Relaxed structures: P-3m1 CaCd2P2(10-11) on R-3m Ca2AsI(0001)

2 cells of CaCd2P2(10-11) on 4 of Ca2AsI(0001), with [1-210] along [11-20]; the film is strained by +2.2% and −4.5% in the plane and +0.9% along its normal. The learned potential PET-MAD placed the film on the substrate, for up to three pairs of terminations. DFT then relaxed up to 6 Å on each side of the interface, with the rest of the substrate held and the rest of the film rigid, and the same atoms of each slab alone.

The interface (12 As, 38 Ca, 28 Cd, 12 I and 28 P atoms), relaxed in r2SCAN+rVV10:
118
Lattice="-2.186 3.7862 0 -13.1159 -7.5725 0 0 0 60.48" pbc="T T F"
I -8.872 -2.601 7.57
I -2.314 1.185 7.57
Ca -8.895 -0.09 9.584
Ca -2.337 3.697 9.584
Ca -10.815 -3.725 9.775
Ca -4.257 0.061 9.775
As -13.118 -5.052 11.003
As -6.56 -1.265 11.003
As -10.934 -1.269 11.262
As -4.376 2.517 11.262
Ca -13.174 -2.56 12.529
Ca -6.616 1.226 12.529
Ca -8.693 -2.498 12.611
Ca -2.135 1.288 12.611
I -10.93 -3.786 14.82
I -6.558 -3.786 14.82
I -4.372 0 14.82
I 0 0 14.82
Ca -13.116 -5.048 17.079
Ca -8.744 -5.048 17.079
Ca -6.558 -1.262 17.079
Ca -2.186 -1.262 17.079
As -10.93 -6.31 18.522
As -8.744 -2.524 18.522
As -4.372 -2.524 18.522
As -2.186 1.262 18.522
Ca -10.93 -3.786 19.965
Ca -6.558 -3.786 19.965
Ca -4.372 0 19.965
Ca 0 0 19.965
I -13.116 -5.048 22.224
I -8.744 -5.048 22.224
I -6.558 -1.262 22.224
I -2.186 -1.262 22.224
Ca -8.761 -2.564 24.449
Ca -13.068 -2.524 24.504
Ca -4.347 -2.483 24.5
Ca -2.227 1.268 24.45
As -13.114 -7.541 25.813
As -8.715 -0.015 25.809
As -10.919 -3.826 26.002
As -4.4 0.029 25.998
Ca -13.21 -5.085 27.304
Ca -6.635 -1.326 27.297
Ca -10.787 -1.262 27.398
Ca -2.115 -1.141 27.398
I -8.569 -2.654 29.383
I -2.216 1.465 29.384
Cd -12.075 -3.223 31.797
Cd -4.428 -1.321 31.796
P -12.139 -5.792 31.968
P -6.684 -0.092 31.971
Ca -7.323 -2.965 32.443
Ca -1.83 2.665 32.445
P -10.081 -2.018 32.807
P -2.389 -0.196 32.806
Cd -9.999 -4.511 33.605
Cd -4.508 1.12 33.604
Cd -12.44 -5.971 34.634
Cd -6.991 -0.266 34.636
P -14.625 -4.706 35.389
P -6.988 -2.791 35.389
Ca -9.803 -1.89 35.772
Ca -2.137 -0.022 35.772
P -10.439 -4.787 36.13
P -4.967 0.882 36.131
Cd -12.614 -3.525 36.778
Cd -4.963 -1.632 36.778
Cd -7.349 -3.018 38.024
Cd -1.884 2.662 38.024
P -9.53 -1.762 38.723
P -1.879 0.131 38.723
Ca -10.149 -4.63 39.054
Ca -4.684 1.049 39.054
P -12.956 -3.712 39.385
P -5.305 -1.819 39.385
Cd -12.953 -6.244 40.084
Cd -7.488 -0.565 40.084
Cd -9.873 -1.951 41.33
Cd -2.222 -0.058 41.33
P -9.869 -4.481 42.028
P -4.404 1.198 42.028
Ca -12.673 -3.563 42.36
Ca -5.022 -1.67 42.36
P -13.294 -6.432 42.691
P -7.829 -0.752 42.691
Cd -7.826 -3.284 43.389
Cd -2.361 2.395 43.389
Cd -10.211 -4.67 44.636
Cd -4.747 1.009 44.636
P -12.393 -3.415 45.334
P -4.742 -1.521 45.334
Ca -13.012 -6.283 45.666
Ca -7.547 -0.604 45.666
P -8.167 -3.472 45.997
P -2.702 2.208 45.997
Cd -10.35 -2.218 46.695
Cd -2.699 -0.325 46.695
Cd -12.736 -3.603 47.942
Cd -5.085 -1.71 47.942
P -12.725 -6.121 48.595
P -7.26 -0.441 48.595
Ca -7.888 -3.326 48.964
Ca -2.423 2.354 48.964
P -10.701 -2.424 49.293
P -3.05 -0.531 49.293
Cd -10.701 -4.95 50.042
Cd -5.236 0.729 50.042
Cd -13.151 -6.361 51.145
Cd -7.686 -0.681 51.145
P -7.628 -3.172 51.981
P -2.163 2.507 51.981
Ca -10.379 -2.238 52.198
Ca -2.728 -0.345 52.198
P -10.99 -5.114 52.657
P -5.525 0.566 52.657
Cd -13.223 -3.881 52.919
Cd -5.572 -1.988 52.919

The strained slab of P-3m1 CaCd2P2(10-11) alone (14 Ca, 28 Cd and 28 P atoms), relaxed in r2SCAN+rVV10:
70
Lattice="-2.186 3.7862 0 -13.1159 -7.5725 0 0 0 34.56" pbc="T T F"
Cd -12.116 -3.241 6.728
Cd -4.465 -1.348 6.728
P -12.175 -5.8 6.97
P -6.71 -0.12 6.97
Ca -7.302 -2.986 7.438
Ca -1.837 2.693 7.438
P -10.063 -2.056 7.642
P -2.413 -0.163 7.642
Cd -9.997 -4.541 8.496
Cd -4.532 1.138 8.496
Cd -12.451 -5.959 9.595
Cd -6.986 -0.28 9.595
P -14.645 -4.703 10.338
P -6.994 -2.81 10.338
Ca -9.801 -1.906 10.678
Ca -2.15 -0.012 10.678
P -10.427 -4.787 11.04
P -4.962 0.892 11.04
Cd -12.611 -3.523 11.7
Cd -4.96 -1.63 11.7
Cd -7.346 -3.016 12.947
Cd -1.881 2.664 12.947
P -9.527 -1.76 13.645
P -1.876 0.133 13.645
Ca -10.146 -4.628 13.976
Ca -4.681 1.051 13.976
P -12.952 -3.71 14.307
P -5.301 -1.817 14.307
Cd -12.949 -6.242 15.006
Cd -7.484 -0.563 15.006
Cd -9.87 -1.949 16.253
Cd -2.219 -0.056 16.253
P -9.865 -4.479 16.951
P -4.4 1.2 16.951
Ca -12.67 -3.561 17.282
Ca -5.019 -1.668 17.282
P -13.29 -6.43 17.613
P -7.825 -0.75 17.613
Cd -7.822 -3.282 18.312
Cd -2.357 2.397 18.312
Cd -10.208 -4.668 19.558
Cd -4.743 1.011 19.558
P -12.389 -3.413 20.257
P -4.739 -1.52 20.257
Ca -13.008 -6.281 20.588
Ca -7.543 -0.602 20.588
P -8.164 -3.47 20.919
P -2.699 2.21 20.919
Cd -10.347 -2.216 21.618
Cd -2.696 -0.323 21.618
Cd -12.732 -3.602 22.864
Cd -5.081 -1.708 22.864
P -12.721 -6.119 23.518
P -7.256 -0.439 23.518
Ca -7.884 -3.324 23.886
Ca -2.419 2.356 23.886
P -10.698 -2.422 24.215
P -3.047 -0.529 24.215
Cd -10.698 -4.948 24.964
Cd -5.233 0.731 24.964
Cd -13.148 -6.359 26.067
Cd -7.683 -0.679 26.067
P -7.624 -3.17 26.903
P -2.159 2.509 26.903
Ca -10.375 -2.236 27.12
Ca -2.724 -0.343 27.12
P -10.986 -5.112 27.579
P -5.521 0.567 27.579
Cd -13.219 -3.879 27.841
Cd -5.568 -1.986 27.841
